Relaxed structures from a DFT study of P on Se's site in free-standing monolayer 1T-ZrSe2

They can include metastable forms and reference structures, such as a clean host or a free molecule. Learned potentials proposed many of the starting structures, and made any amorphous part.

A slab (PSe71Zr36, charge +2, net moment 1 μB), relaxed in r2SCAN+rVV10:
108
Lattice="22.7573 0 0 -11.3786 19.7084 0 0 0 19" pbc="T T F"
Se 20.804 0.987 7.829
Se 18.908 4.412 7.849
Se 0.067 4.479 7.833
Se 3.993 4.503 7.827
Se 11.372 17.284 7.825
Se 17.022 1.112 7.914
Se -1.933 7.694 7.915
Se 1.947 7.717 7.903
Se 5.783 7.709 7.944
Se -0.016 10.972 7.911
Se 3.827 10.961 7.931
Se 9.49 14.131 7.944
Se -1.926 14.247 7.932
Se 1.88 14.243 7.914
Se 5.696 14.199 7.931
Se 7.565 17.448 7.902
Se -3.83 17.54 7.944
Se -0.025 17.537 7.932
Se 3.765 17.521 7.912
Se 5.606 1.101 8.001
Se 9.463 1.126 7.969
Se 13.256 1.12 7.963
Se 7.644 4.407 7.994
Se 11.404 4.39 8.014
Se 15.187 4.385 8.004
Se 13.302 7.649 8.035
Se 17.072 7.648 8.004
Se 9.532 7.661 8.022
Se 7.63 10.924 7.972
Se 11.406 10.909 8.022
Se 15.175 10.923 8.014
Se -3.824 10.953 7.963
Se -5.726 14.235 7.969
Se 13.28 14.171 7.994
Se -7.632 17.589 8.002
Se 1.638 1.246 8.253
Zr 20.801 3.317 9.202
Zr 2.139 3.696 9.391
Zr -0.01 6.662 9.413
Zr 11.142 19.295 9.386
Zr 7.5 19.672 9.413
Zr 7.595 0.013 9.5
Zr 5.758 3.316 9.548
Zr 3.903 6.743 9.484
Zr -1.895 9.891 9.494
Zr 1.89 9.91 9.457
Zr 5.723 9.902 9.534
Zr -3.794 13.145 9.516
Zr 7.561 13.086 9.534
Zr -0.015 13.165 9.485
Zr 3.768 13.153 9.477
Zr 9.387 16.243 9.483
Zr 13.281 16.348 9.548
Zr -5.696 16.41 9.5
Zr -1.915 16.434 9.495
Zr 1.866 16.423 9.485
Zr 5.638 16.401 9.458
Zr -0.005 19.706 9.516
Zr 3.762 19.688 9.494
Zr 9.509 3.295 9.576
Zr 13.276 3.281 9.575
Zr 17.048 3.263 9.552
Zr -3.784 6.596 9.553
Zr 7.645 6.585 9.59
Zr 11.412 6.566 9.607
Zr 15.191 6.558 9.604
Zr 9.513 9.836 9.6
Zr 13.294 9.828 9.607
Zr -5.686 9.855 9.574
Zr 11.394 13.08 9.59
Zr 15.177 13.112 9.577
Zr -7.548 19.686 9.664
P 0.432 1.941 10.17
Se 19.117 2.182 10.948
Se -1.814 5.345 10.948
Se 0.012 8.779 11.036
Se 5.678 18.594 11.036
Se 7.582 2.183 11.111
Se 11.392 2.165 11.123
Se 15.212 2.154 11.103
Se 3.763 2.308 11.058
Se 17.132 5.438 11.116
Se 5.688 5.523 11.089
Se 1.913 5.605 11.06
Se -3.741 8.742 11.103
Se 3.785 8.815 11.08
Se 7.581 8.779 11.134
Se -5.661 12.045 11.123
Se 9.462 12.039 11.134
Se -1.893 12.059 11.07
Se 1.882 12.062 11.05
Se 5.659 12.062 11.098
Se -7.583 15.336 11.11
Se -0.019 15.339 11.059
Se 3.77 15.332 11.05
Se 7.534 15.308 11.08
Se 11.336 15.307 11.089
Se -3.81 15.351 11.073
Se 9.379 18.536 11.058
Se -9.601 18.584 11.056
Se -5.695 18.617 11.133
Se -1.924 18.618 11.073
Se 1.885 18.603 11.071
Se 13.305 5.449 11.161
Se 9.498 5.467 11.159
Se 11.398 8.749 11.175
Se 15.209 8.746 11.161
Se 13.29 12.034 11.159

A slab (PSe71Zr36, net moment 1 μB), relaxed in r2SCAN+rVV10:
108
Lattice="22.7573 0 0 -11.3786 19.7084 0 0 0 19" pbc="T T F"
Se 5.688 1.085 7.941
Se 9.481 1.086 7.934
Se 13.277 1.087 7.934
Se 17.071 1.086 7.94
Se 3.772 4.367 7.936
Se 7.582 4.373 7.921
Se 11.379 4.371 7.919
Se 15.176 4.374 7.922
Se 18.987 4.367 7.937
Se -1.887 7.667 7.941
Se 1.888 7.667 7.94
Se 5.682 7.663 7.92
Se 9.48 7.662 7.907
Se 13.279 7.662 7.909
Se 17.076 7.664 7.923
Se 0 10.95 7.945
Se -3.785 10.952 7.935
Se 3.785 10.952 7.933
Se 7.579 10.953 7.916
Se 11.38 10.953 7.908
Se 15.18 10.953 7.92
Se -5.682 14.239 7.936
Se -1.895 14.234 7.943
Se 1.895 14.235 7.942
Se 5.683 14.24 7.932
Se 9.48 14.241 7.92
Se 13.28 14.241 7.922
Se -7.578 17.524 7.942
Se -3.792 17.518 7.946
Se 0 17.516 7.943
Se 3.792 17.518 7.945
Se 7.58 17.525 7.94
Se 11.38 17.544 7.937
Se 1.912 1.085 7.954
Se 20.847 1.085 7.953
Se 0.001 4.397 7.953
Zr 3.777 0.009 9.523
Zr 7.579 0.006 9.513
Zr 11.379 0.004 9.505
Zr 15.18 0.006 9.512
Zr 18.981 0.01 9.521
Zr 5.653 3.286 9.483
Zr 9.473 3.283 9.488
Zr 13.286 3.284 9.488
Zr 17.105 3.286 9.484
Zr -3.775 6.536 9.485
Zr 3.777 6.537 9.484
Zr 0.001 6.551 9.52
Zr 7.578 6.564 9.473
Zr 11.379 6.566 9.47
Zr 15.18 6.565 9.476
Zr -5.683 9.846 9.49
Zr -1.897 9.844 9.513
Zr 1.898 9.844 9.512
Zr 5.684 9.846 9.485
Zr 9.48 9.856 9.469
Zr 13.278 9.857 9.47
Zr -7.589 13.149 9.489
Zr -3.796 13.137 9.507
Zr 0.001 13.135 9.509
Zr 3.797 13.137 9.505
Zr 7.59 13.149 9.485
Zr 11.379 13.149 9.474
Zr -5.698 16.428 9.514
Zr -1.899 16.425 9.509
Zr 1.9 16.425 9.508
Zr 5.699 16.428 9.512
Zr -9.501 16.455 9.485
Zr 9.502 16.455 9.484
Zr 0.001 0.088 9.586
Zr -1.819 3.24 9.585
Zr 1.821 3.24 9.585
P 0.001 2.19 10.984
Se 9.483 5.481 11.043
Se 13.274 5.481 11.044
Se 7.592 8.757 11.041
Se 11.378 8.76 11.034
Se 15.165 8.757 11.045
Se 9.487 12.04 11.041
Se 13.27 12.04 11.044
Se 3.816 2.185 11.092
Se 7.588 2.2 11.058
Se 11.379 2.197 11.057
Se 15.17 2.199 11.058
Se 18.942 2.184 11.091
Se -1.902 5.497 11.092
Se 1.904 5.497 11.091
Se 5.693 5.477 11.053
Se 17.066 5.476 11.054
Se -3.801 8.756 11.059
Se 0.001 8.769 11.079
Se 3.804 8.757 11.057
Se -5.695 12.04 11.058
Se -1.898 12.045 11.073
Se 1.901 12.045 11.072
Se 5.697 12.04 11.055
Se -7.593 15.322 11.06
Se -3.792 15.325 11.074
Se 0.001 15.328 11.073
Se 3.794 15.325 11.072
Se 7.593 15.321 11.057
Se 11.379 15.325 11.053
Se -9.466 18.596 11.093
Se -5.68 18.609 11.08
Se -1.892 18.615 11.073
Se 1.894 18.615 11.072
Se 5.681 18.608 11.078
Se 9.466 18.596 11.092

A slab (PSe71Zr36, net moment 1 μB), relaxed in r2SCAN+rVV10:
108
Lattice="22.7573 0 0 -11.3786 19.7084 0 0 0 19" pbc="T T F"
Se 20.812 0.919 7.846
Se 18.989 4.365 7.793
Se 0.129 4.508 7.846
Se 13.246 1.097 7.929
Se 17.031 1.072 7.876
Se 15.188 4.37 7.913
Se 3.935 4.467 7.929
Se -1.895 7.708 7.874
Se 1.965 7.724 7.926
Se 17.085 7.655 7.912
Se -3.809 10.974 7.928
Se -0.004 10.979 7.908
Se 3.82 10.964 7.939
Se 1.881 14.243 7.921
Se 5.69 14.203 7.94
Se -1.927 14.258 7.938
Se 7.569 17.43 7.928
Se 11.374 17.354 7.932
Se -0.036 17.534 7.938
Se 3.766 17.507 7.909
Se 9.437 1.104 7.974
Se 7.607 4.393 8.006
Se 11.389 4.379 7.956
Se 5.76 7.695 7.958
Se 9.508 7.663 7.984
Se 13.292 7.655 7.951
Se 7.614 10.933 7.951
Se 11.392 10.928 7.984
Se 15.177 10.941 7.956
Se 9.492 14.158 7.959
Se 13.274 14.208 8.006
Se -5.72 14.269 7.974
Se -3.849 17.551 7.981
Se 5.563 1.095 8.087
Se -7.649 17.627 8.088
Se 1.624 1.253 8.426
Zr -1.83 3.247 9.246
Zr 17.101 3.271 9.435
Zr -3.764 6.548 9.436
Zr -0.011 6.65 9.412
Zr 7.512 19.679 9.415
Zr 11.366 0.008 9.512
Zr 9.497 3.297 9.546
Zr 13.289 3.28 9.505
Zr 11.412 6.563 9.535
Zr 15.203 6.552 9.487
Zr 3.891 6.731 9.529
Zr -5.679 9.845 9.503
Zr 13.298 9.829 9.534
Zr -1.902 9.883 9.478
Zr 1.889 9.907 9.478
Zr 5.721 9.9 9.533
Zr -3.806 13.146 9.512
Zr 7.563 13.09 9.534
Zr 15.168 13.122 9.547
Zr -0.02 13.165 9.488
Zr 3.769 13.153 9.492
Zr 9.392 16.26 9.528
Zr -1.925 16.44 9.512
Zr 1.864 16.428 9.488
Zr 5.641 16.404 9.48
Zr 3.766 19.699 9.479
Zr 7.575 0.023 9.556
Zr 5.726 3.313 9.618
Zr 2.085 3.681 9.559
Zr 7.636 6.581 9.575
Zr 9.511 9.837 9.564
Zr 11.394 13.089 9.576
Zr -5.715 16.421 9.557
Zr 13.266 16.379 9.62
Zr 11.128 19.352 9.563
Zr -7.586 19.706 9.8
P 0.354 1.986 10.361
Se 19.093 2.193 10.934
Se -1.835 5.363 10.932
Se 15.232 2.187 11.034
Se 17.132 5.438 11.014
Se -3.76 8.709 11.033
Se -0.008 8.792 11.034
Se 5.657 18.605 11.036
Se 7.624 2.199 11.144
Se 11.414 2.186 11.086
Se 9.522 5.475 11.122
Se 13.324 5.461 11.075
Se 5.708 5.552 11.129
Se 1.888 5.669 11.139
Se 11.41 8.741 11.119
Se 15.209 8.724 11.075
Se 3.788 8.833 11.11
Se 7.592 8.782 11.119
Se -5.668 12.015 11.086
Se 9.466 12.027 11.12
Se 13.294 12.009 11.122
Se -1.902 12.054 11.06
Se 1.876 12.072 11.061
Se 5.658 12.062 11.099
Se -7.574 15.29 11.145
Se -3.805 15.335 11.093
Se -0.021 15.341 11.07
Se 3.758 15.332 11.062
Se 7.52 15.296 11.111
Se 11.32 15.274 11.13
Se 9.31 18.524 11.142
Se -1.908 18.622 11.093
Se 1.885 18.614 11.061
Se 3.82 2.321 11.185
Se -9.581 18.524 11.189
Se -5.676 18.606 11.207

A slab (PSe71Zr36, charge +1), relaxed in r2SCAN+rVV10:
108
Lattice="22.7573 0 0 -11.3786 19.7084 0 0 0 19" pbc="T T F"
Se 20.807 0.92 7.835
Se 18.986 4.366 7.795
Se 0.125 4.512 7.835
Se 13.246 1.098 7.929
Se 17.028 1.077 7.875
Se 15.189 4.372 7.917
Se 3.938 4.47 7.932
Se -1.901 7.707 7.873
Se 1.967 7.72 7.922
Se 17.083 7.653 7.917
Se -3.81 10.973 7.927
Se -0.007 10.978 7.908
Se 3.825 10.963 7.937
Se 1.878 14.245 7.916
Se 5.693 14.2 7.938
Se -1.927 14.256 7.935
Se 11.373 17.35 7.934
Se 7.573 17.429 7.924
Se -0.033 17.534 7.935
Se 3.765 17.51 7.909
Se 9.436 1.11 7.973
Se 7.611 4.397 8.009
Se 11.39 4.381 7.967
Se 5.758 7.699 7.961
Se 9.506 7.664 7.993
Se 13.288 7.657 7.959
Se 7.617 10.932 7.968
Se 11.391 10.929 7.993
Se 15.176 10.939 7.966
Se 9.486 14.159 7.963
Se 13.272 14.205 8.009
Se -5.726 14.267 7.972
Se -3.846 17.55 7.981
Se 5.563 1.09 8.083
Se -7.645 17.631 8.083
Se 1.607 1.262 8.43
Zr -1.835 3.249 9.232
Zr 17.1 3.269 9.44
Zr -3.762 6.549 9.44
Zr -0.012 6.648 9.406
Zr 7.513 19.681 9.407
Zr 7.582 0.024 9.548
Zr 11.373 0.006 9.51
Zr 13.286 3.281 9.508
Zr 2.075 3.681 9.545
Zr 15.209 6.548 9.491
Zr 11.417 6.561 9.541
Zr 3.893 6.731 9.526
Zr -5.681 9.847 9.506
Zr 13.302 9.826 9.541
Zr -1.903 9.878 9.477
Zr 1.882 9.909 9.466
Zr 5.719 9.899 9.538
Zr -3.801 13.141 9.509
Zr 7.562 13.092 9.539
Zr -0.021 13.166 9.485
Zr 3.766 13.155 9.482
Zr 9.392 16.258 9.528
Zr -5.712 16.415 9.548
Zr -1.926 16.441 9.506
Zr 1.863 16.428 9.486
Zr 5.636 16.409 9.468
Zr 11.124 19.357 9.548
Zr 3.769 19.702 9.479
Zr 5.72 3.31 9.613
Zr 9.494 3.295 9.552
Zr 7.641 6.576 9.583
Zr 9.514 9.836 9.576
Zr 11.401 13.088 9.583
Zr 15.169 13.125 9.551
Zr 13.267 16.386 9.614
Zr -7.573 19.701 9.808
P 0.354 1.986 10.364
Se 19.099 2.196 10.929
Se -1.835 5.356 10.928
Se 15.234 2.185 11.032
Se 17.133 5.437 11.019
Se -3.757 8.708 11.03
Se -0.005 8.792 11.028
Se 5.658 18.601 11.03
Se 7.623 2.195 11.136
Se 11.416 2.184 11.087
Se 5.702 5.546 11.126
Se 9.52 5.475 11.129
Se 13.324 5.458 11.08
Se 1.881 5.662 11.133
Se 11.413 8.74 11.12
Se 15.211 8.726 11.08
Se 3.785 8.831 11.098
Se 7.592 8.783 11.123
Se -5.666 12.015 11.085
Se 9.465 12.027 11.123
Se 13.294 12.011 11.128
Se -1.903 12.054 11.058
Se 1.877 12.068 11.053
Se 5.658 12.062 11.101
Se -7.572 15.294 11.135
Se -3.804 15.337 11.087
Se -0.018 15.339 11.061
Se 3.762 15.333 11.054
Se 7.52 15.3 11.1
Se 11.324 15.282 11.128
Se 9.312 18.534 11.136
Se -1.909 18.619 11.087
Se 1.884 18.614 11.06
Se 3.815 2.322 11.174
Se -9.584 18.528 11.175
Se -5.672 18.604 11.205

A slab (PSe71Zr36, charge +1), relaxed in r2SCAN+rVV10:
108
Lattice="22.7573 0 0 -11.3786 19.7084 0 0 0 19" pbc="T T F"
Se 2.019 1.133 7.696
Se 11.428 17.43 7.744
Se 20.712 1.256 7.807
Se 3.899 4.46 7.821
Se 7.522 17.526 7.83
Se 5.734 7.694 7.932
Se 13.319 14.033 7.881
Se 9.499 14.148 7.886
Se 5.652 14.223 7.908
Se 5.725 1.12 7.972
Se 17 1.161 8.013
Se -0.077 4.407 7.985
Se 7.696 4.425 7.96
Se 1.864 7.694 7.968
Se 9.562 7.675 8.015
Se 7.615 10.919 7.951
Se 11.437 10.904 8.033
Se -0.05 10.959 8.047
Se 3.772 10.96 7.961
Se 1.84 14.246 8.006
Se 3.725 17.549 7.975
Se -7.635 17.596 8.048
Se 9.459 1.096 8.071
Se 13.239 1.127 8.071
Se 11.427 4.386 8.086
Se 13.335 7.648 8.13
Se -1.94 7.651 8.116
Se -3.813 10.936 8.13
Se 15.205 10.909 8.126
Se -5.704 14.226 8.094
Se -1.94 14.254 8.075
Se -3.835 17.545 8.078
Se -0.056 17.542 8.06
Se 15.206 4.39 8.151
Se 19.007 4.359 8.185
Se 17.106 7.629 8.181
Zr 22.675 0.054 8.978
Zr 13.251 16.141 9.224
Zr 1.955 3.361 9.271
Zr 9.447 16.429 9.337
Zr 5.725 3.346 9.443
Zr 7.564 13.153 9.449
Zr 7.543 19.674 9.449
Zr 3.785 0.164 9.488
Zr 3.825 6.622 9.47
Zr 7.601 6.582 9.53
Zr 1.897 9.866 9.548
Zr 5.695 9.883 9.508
Zr 3.769 13.144 9.523
Zr 5.652 16.413 9.45
Zr 11.375 0.012 9.641
Zr 15.161 0.003 9.586
Zr 9.501 3.308 9.622
Zr 0.031 6.58 9.594
Zr 9.472 9.822 9.572
Zr -0.012 13.148 9.615
Zr 11.311 13.056 9.563
Zr -1.932 16.438 9.643
Zr 1.866 16.433 9.575
Zr -5.736 16.461 9.613
Zr 7.59 0.036 9.658
Zr -1.811 3.191 9.684
Zr 13.288 3.284 9.685
Zr 17.095 3.267 9.714
Zr 15.191 6.546 9.743
Zr 11.403 6.568 9.654
Zr -5.66 9.805 9.725
Zr 13.288 9.832 9.695
Zr -1.887 9.852 9.662
Zr -7.532 13.064 9.684
Zr -3.789 13.154 9.657
Zr -3.75 6.528 9.768
P 0.295 1.927 10.841
Se 9.546 18.614 10.812
Se 11.401 15.42 10.939
Se 3.818 2.365 10.993
Se 1.969 5.419 11.012
Se 7.616 15.36 10.977
Se 7.539 2.254 11.136
Se 5.695 5.52 11.056
Se 3.813 8.76 11.077
Se 7.571 8.786 11.11
Se 1.918 12.052 11.128
Se 5.7 12.068 11.062
Se 9.44 12.086 11.105
Se 3.819 15.339 11.08
Se -7.747 15.398 11.073
Se 5.724 18.577 11.06
Se -5.844 18.693 11.133
Se 15.178 2.136 11.225
Se 19.031 2.064 11.159
Se 11.361 2.193 11.213
Se -1.781 5.391 11.219
Se 9.453 5.499 11.167
Se 0.055 8.751 11.169
Se 11.343 8.77 11.204
Se -1.888 12.061 11.21
Se 13.228 12.07 11.183
Se -0.009 15.344 11.172
Se -3.854 15.37 11.201
Se -1.938 18.636 11.21
Se 1.895 18.601 11.167
Se -9.942 19.661 11.188
Se 17.095 5.432 11.304
Se 13.261 5.466 11.262
Se -3.753 8.759 11.286
Se 15.174 8.761 11.283
Se -5.689 12.067 11.26

A slab (PSe71Zr36, charge +1), relaxed in HSE06:
108
Lattice="22.7534 0 0 -11.3767 19.705 0 0 0 19" pbc="T T F"
Se 2.029 1.122 7.69
Se 11.442 17.43 7.741
Se 20.712 1.261 7.804
Se 3.913 4.457 7.795
Se 7.525 17.525 7.812
Se 1.86 7.692 7.946
Se 5.743 7.687 7.907
Se 7.623 10.91 7.926
Se 3.771 10.956 7.934
Se 13.326 14.008 7.868
Se 9.507 14.139 7.863
Se 5.653 14.22 7.881
Se 5.726 1.111 7.974
Se 16.998 1.163 8.012
Se -0.085 4.406 7.971
Se 7.706 4.416 7.954
Se 9.573 7.663 8.009
Se 11.446 10.887 8.026
Se -0.057 10.957 8.039
Se 1.834 14.244 7.992
Se 3.724 17.549 7.965
Se 9.459 1.091 8.079
Se 13.238 1.127 8.079
Se 11.432 4.379 8.098
Se -1.945 7.648 8.115
Se 13.339 7.637 8.144
Se -3.815 10.929 8.14
Se 15.207 10.894 8.135
Se -5.699 14.218 8.102
Se -1.943 14.249 8.078
Se -3.835 17.539 8.087
Se -0.06 17.539 8.061
Se -7.634 17.592 8.061
Se 15.204 4.387 8.166
Se 18.999 4.356 8.188
Se 17.1 7.623 8.195
Zr 22.672 0.06 8.982
Zr 1.96 3.366 9.233
Zr 13.252 16.109 9.209
Zr 9.452 16.421 9.308
Zr 5.728 3.346 9.43
Zr 3.828 6.622 9.438
Zr 7.565 13.147 9.418
Zr 5.654 16.407 9.426
Zr 7.545 19.667 9.435
Zr 3.788 0.174 9.491
Zr 7.603 6.577 9.514
Zr 1.899 9.865 9.523
Zr 5.698 9.88 9.474
Zr 11.309 13.038 9.543
Zr 3.771 13.14 9.492
Zr 11.376 0.007 9.645
Zr 15.162 -0.001 9.582
Zr 9.502 3.303 9.626
Zr 0.035 6.579 9.578
Zr 9.471 9.812 9.555
Zr -0.01 13.144 9.605
Zr -1.931 16.432 9.646
Zr 1.868 16.427 9.563
Zr -5.737 16.453 9.618
Zr 7.591 0.032 9.663
Zr -1.81 3.188 9.678
Zr 13.289 3.278 9.697
Zr 17.096 3.263 9.717
Zr 11.404 6.561 9.663
Zr -5.653 9.795 9.738
Zr -1.884 9.848 9.661
Zr 13.288 9.821 9.702
Zr -7.524 13.046 9.683
Zr -3.785 13.147 9.664
Zr -3.744 6.521 9.77
Zr 15.192 6.539 9.759
P 0.3 1.956 10.814
Se 9.549 18.603 10.792
Se 7.62 15.35 10.944
Se 11.398 15.404 10.915
Se 3.812 2.378 10.973
Se 1.978 5.418 10.98
Se 5.691 5.522 11.032
Se 3.819 8.757 11.043
Se 5.703 12.063 11.026
Se 5.731 18.563 11.043
Se 7.534 2.256 11.131
Se 7.565 8.785 11.085
Se 1.928 12.046 11.104
Se 9.434 12.08 11.08
Se 3.826 15.328 11.055
Se -7.75 15.382 11.065
Se -5.845 18.689 11.132
Se 1.417 0.002 11.196
Se 15.182 2.125 11.226
Se 19.036 2.054 11.152
Se 11.359 2.186 11.217
Se -1.77 5.389 11.209
Se 9.444 5.498 11.162
Se 0.067 8.747 11.152
Se 11.334 8.768 11.2
Se -1.878 12.055 11.207
Se 13.221 12.064 11.175
Se -0.001 15.336 11.163
Se -3.851 15.364 11.203
Se -1.934 18.628 11.212
Se 1.901 18.589 11.16
Se 17.1 5.424 11.31
Se 13.258 5.46 11.272
Se -3.743 8.753 11.288
Se 15.172 8.756 11.294
Se -5.686 12.06 11.265

A slab (PSe71Zr36, net moment 1 μB), relaxed in HSE06:
108
Lattice="22.7534 0 0 -11.3767 19.705 0 0 0 19" pbc="T T F"
Se 5.688 1.091 7.945
Se 9.478 1.091 7.935
Se 13.274 1.09 7.929
Se 17.069 1.088 7.932
Se 20.844 1.088 7.946
Se 3.775 4.371 7.946
Se 7.58 4.377 7.929
Se 11.376 4.374 7.921
Se 15.175 4.375 7.918
Se 18.988 4.371 7.933
Se -1.882 7.666 7.94
Se 1.893 7.664 7.947
Se 5.683 7.66 7.93
Se 9.477 7.661 7.915
Se 13.275 7.662 7.91
Se 17.074 7.665 7.92
Se 0.004 10.947 7.944
Se 3.788 10.947 7.935
Se 7.58 10.949 7.92
Se 11.378 10.949 7.908
Se -3.781 10.951 7.932
Se 15.178 10.951 7.918
Se -5.679 14.239 7.931
Se -1.892 14.233 7.94
Se 1.896 14.232 7.938
Se 5.684 14.236 7.928
Se 9.479 14.239 7.915
Se 13.28 14.239 7.917
Se -7.574 17.527 7.938
Se -3.789 17.519 7.943
Se 0.001 17.516 7.937
Se 3.792 17.517 7.936
Se 7.58 17.524 7.931
Se 11.382 17.544 7.931
Se 1.917 1.091 7.952
Se 0.007 4.399 7.953
Zr 3.777 0.011 9.522
Zr 7.577 0.007 9.511
Zr 11.377 0.004 9.497
Zr 15.178 0.006 9.501
Zr 18.978 0.01 9.509
Zr 5.65 3.286 9.491
Zr 9.469 3.284 9.49
Zr 13.283 3.283 9.482
Zr 17.103 3.287 9.473
Zr -3.772 6.535 9.48
Zr 0.002 6.55 9.524
Zr 3.778 6.537 9.498
Zr 7.579 6.566 9.483
Zr 11.38 6.566 9.473
Zr 15.181 6.565 9.469
Zr -5.681 9.845 9.483
Zr -1.897 9.842 9.507
Zr 1.897 9.841 9.51
Zr 5.685 9.845 9.489
Zr 9.481 9.856 9.472
Zr 13.278 9.856 9.468
Zr -7.587 13.148 9.481
Zr -3.794 13.136 9.501
Zr 0.001 13.133 9.504
Zr 3.795 13.135 9.498
Zr 7.589 13.148 9.481
Zr 11.379 13.148 9.466
Zr -5.697 16.426 9.506
Zr -1.899 16.423 9.502
Zr 1.9 16.423 9.499
Zr 5.698 16.426 9.499
Zr -9.499 16.455 9.475
Zr 9.502 16.454 9.47
Zr -0.001 0.093 9.575
Zr -1.818 3.237 9.575
Zr 1.814 3.236 9.585
P -0.004 2.188 10.977
Se 15.17 2.197 11.046
Se 9.484 5.478 11.044
Se 13.274 5.478 11.037
Se 17.062 5.472 11.044
Se 7.592 8.759 11.044
Se 11.379 8.759 11.032
Se 15.164 8.754 11.037
Se -5.695 12.039 11.048
Se 5.696 12.043 11.049
Se 9.486 12.042 11.035
Se 13.267 12.04 11.035
Se -7.592 15.319 11.048
Se 7.592 15.323 11.045
Se 11.375 15.325 11.041
Se 3.812 2.182 11.091
Se 7.589 2.197 11.058
Se 11.381 2.195 11.05
Se 18.939 2.181 11.079
Se -1.906 5.494 11.084
Se 1.9 5.494 11.092
Se 5.692 5.474 11.059
Se -3.802 8.755 11.051
Se -0.002 8.769 11.075
Se 3.801 8.76 11.058
Se -1.899 12.044 11.064
Se 1.9 12.046 11.065
Se -3.792 15.323 11.063
Se 0.002 15.327 11.063
Se 3.793 15.324 11.059
Se -9.467 18.591 11.082
Se -5.68 18.603 11.073
Se -1.891 18.611 11.064
Se 1.894 18.611 11.06
Se 5.679 18.604 11.064
Se 9.462 18.594 11.078

A slab (PSe71Zr36, charge -1), relaxed in r2SCAN+rVV10:
108
Lattice="22.7573 0 0 -11.3786 19.7084 0 0 0 19" pbc="T T F"
Se 5.686 1.083 7.947
Se 9.48 1.083 7.938
Se 13.276 1.084 7.936
Se 17.071 1.082 7.943
Se 3.769 4.365 7.941
Se 7.582 4.372 7.92
Se 11.379 4.37 7.916
Se 15.177 4.371 7.917
Se 18.991 4.365 7.94
Se -1.884 7.668 7.944
Se 1.885 7.668 7.945
Se 5.68 7.665 7.92
Se 9.478 7.663 7.904
Se 13.278 7.663 7.902
Se 17.077 7.665 7.918
Se -3.782 10.954 7.936
Se 3.783 10.953 7.936
Se 7.577 10.954 7.917
Se 11.379 10.953 7.904
Se 15.18 10.955 7.917
Se -5.68 14.241 7.939
Se -1.894 14.236 7.949
Se 1.894 14.235 7.948
Se 5.681 14.241 7.936
Se 9.478 14.241 7.919
Se 13.281 14.242 7.921
Se -7.576 17.527 7.948
Se -0.001 17.515 7.949
Se 3.792 17.517 7.95
Se 7.578 17.527 7.944
Se 11.38 17.545 7.941
Se 1.91 1.087 7.965
Se 20.849 1.088 7.964
Se 0.001 4.394 7.965
Se 0.001 10.951 7.95
Se -3.792 17.518 7.953
Zr 3.775 0.01 9.532
Zr 7.578 0.006 9.519
Zr 11.379 0.004 9.508
Zr 15.181 0.006 9.515
Zr 18.982 0.012 9.529
Zr 5.649 3.285 9.482
Zr 9.47 3.283 9.486
Zr 13.283 3.283 9.484
Zr 17.103 3.288 9.478
Zr -3.775 6.536 9.479
Zr 3.778 6.536 9.481
Zr 0.002 6.551 9.528
Zr 7.577 6.564 9.469
Zr 11.379 6.566 9.463
Zr 15.181 6.565 9.467
Zr -5.683 9.847 9.485
Zr -1.898 9.844 9.516
Zr 1.899 9.844 9.516
Zr 5.684 9.847 9.486
Zr 9.479 9.856 9.464
Zr 13.278 9.857 9.463
Zr -3.796 13.138 9.51
Zr 0.001 13.135 9.514
Zr 3.797 13.138 9.509
Zr -7.59 13.15 9.488
Zr 7.591 13.15 9.485
Zr 11.378 13.15 9.469
Zr -5.7 16.428 9.52
Zr -1.9 16.425 9.516
Zr 1.9 16.426 9.514
Zr 5.701 16.428 9.516
Zr 9.504 16.459 9.48
Zr 13.253 16.456 9.483
Zr 0.001 0.096 9.6
Zr -1.819 3.241 9.6
Zr 1.815 3.241 9.6
P 0 2.19 10.999
Se 9.484 5.483 11.038
Se 13.274 5.483 11.036
Se 17.063 5.477 11.047
Se 7.594 8.757 11.038
Se 11.379 8.759 11.027
Se 15.164 8.756 11.036
Se 9.489 12.039 11.038
Se 13.268 12.038 11.038
Se 3.821 2.186 11.097
Se 7.59 2.202 11.058
Se 11.38 2.2 11.055
Se 15.169 2.202 11.055
Se 18.936 2.185 11.094
Se -1.907 5.502 11.095
Se 1.906 5.502 11.095
Se 5.694 5.478 11.05
Se -3.805 8.756 11.056
Se 0 8.771 11.082
Se 3.805 8.757 11.057
Se -5.698 12.038 11.056
Se -1.899 12.045 11.076
Se 1.9 12.046 11.075
Se 5.698 12.039 11.055
Se -7.595 15.319 11.059
Se -3.792 15.324 11.078
Se 0.001 15.329 11.077
Se 3.793 15.325 11.075
Se 7.594 15.32 11.057
Se 11.378 15.323 11.051
Se -9.465 18.592 11.098
Se -5.679 18.608 11.085
Se -1.892 18.616 11.077
Se 1.893 18.616 11.075
Se 5.679 18.608 11.081
Se 9.463 18.591 11.095
